Relaxed surfaces of AuFe8Co3 (P4/mmm)

Miller indices refer to the conventional cell with roughly a = 2.9 Å, c = 17.6 Å. A slab's termination, or an adsorbate's site, needn't be the most stable one. Unless it was free, the lattice is the bulk crystal's, which may come from another functional.

A (001) slab (2 Au, 6 Co and 16 Fe atoms, net moment 0.1 μB), relaxed in r2SCAN with the first 18 atoms held:
24
Lattice="2.8393 0 0 0 2.8393 0 0 0 48.3767" pbc="T T F"
Fe 0 0 11.369
Fe 1.42 1.42 12.826
Co 0 0 14.229
Fe 1.42 1.42 15.633
Fe 0 0 17.09
Fe 1.42 1.42 18.528
Co 0 0 19.965
Fe 1.42 1.42 21.349
Au 0 0 23.242
Fe 1.42 1.42 25.135
Co 0 0 26.519
Fe 1.42 1.42 27.956
Fe 0 0 29.394
Fe 1.42 1.42 30.851
Co 0 0 32.254
Fe 1.42 1.42 33.658
Fe 0 0 35.115
Fe 1.42 1.42 36.553
Fe 1.42 1.42 7.164
Co 0 0 8.481
Fe 1.42 1.42 9.942
Co 0 0 37.981
Fe 1.42 1.42 39.391
Au 0 0 41.226

A (001) slab (4 Au, 12 Co and 32 Fe atoms), relaxed in r2SCAN:
48
Lattice="2.8393 0 0 0 5.6787 0 0 0 50.2696" pbc="T T F"
Au 0 0 7.232
Fe 1.42 1.411 9.002
Fe 1.42 4.268 9.002
Co 0 0 10.399
Co 0 2.839 10.355
Fe 1.42 1.425 11.816
Fe 1.42 4.253 11.816
Fe 0 0 13.253
Fe 0 2.839 13.251
Fe 1.42 1.419 14.71
Fe 1.42 4.259 14.71
Co 0 0 16.114
Co 0 2.839 16.112
Fe 1.42 1.419 17.517
Fe 1.42 4.259 17.517
Fe 0 0 18.975
Fe 0 2.839 18.973
Fe 1.42 1.421 20.416
Fe 1.42 4.258 20.416
Co 0 0 21.851
Co 0 2.839 21.853
Fe 1.42 1.414 23.24
Fe 1.42 4.265 23.24
Au 0 0 25.142
Au 0 2.839 25.128
Fe 1.42 1.425 27.03
Fe 1.42 4.253 27.03
Co 0 0 28.416
Co 0 2.839 28.419
Fe 1.42 1.418 29.853
Fe 1.42 4.26 29.853
Fe 0 0 31.296
Fe 0 2.839 31.294
Fe 1.42 1.42 32.752
Fe 1.42 4.259 32.752
Co 0 0 34.158
Co 0 2.839 34.156
Fe 1.42 1.42 35.56
Fe 1.42 4.259 35.56
Fe 0 0 37.018
Fe 0 2.839 37.017
Fe 1.42 1.414 38.454
Fe 1.42 4.265 38.454
Co 0 0 39.915
Co 0 2.839 39.87
Fe 1.42 1.429 41.267
Fe 1.42 4.25 41.267
Au 0 2.839 43.038
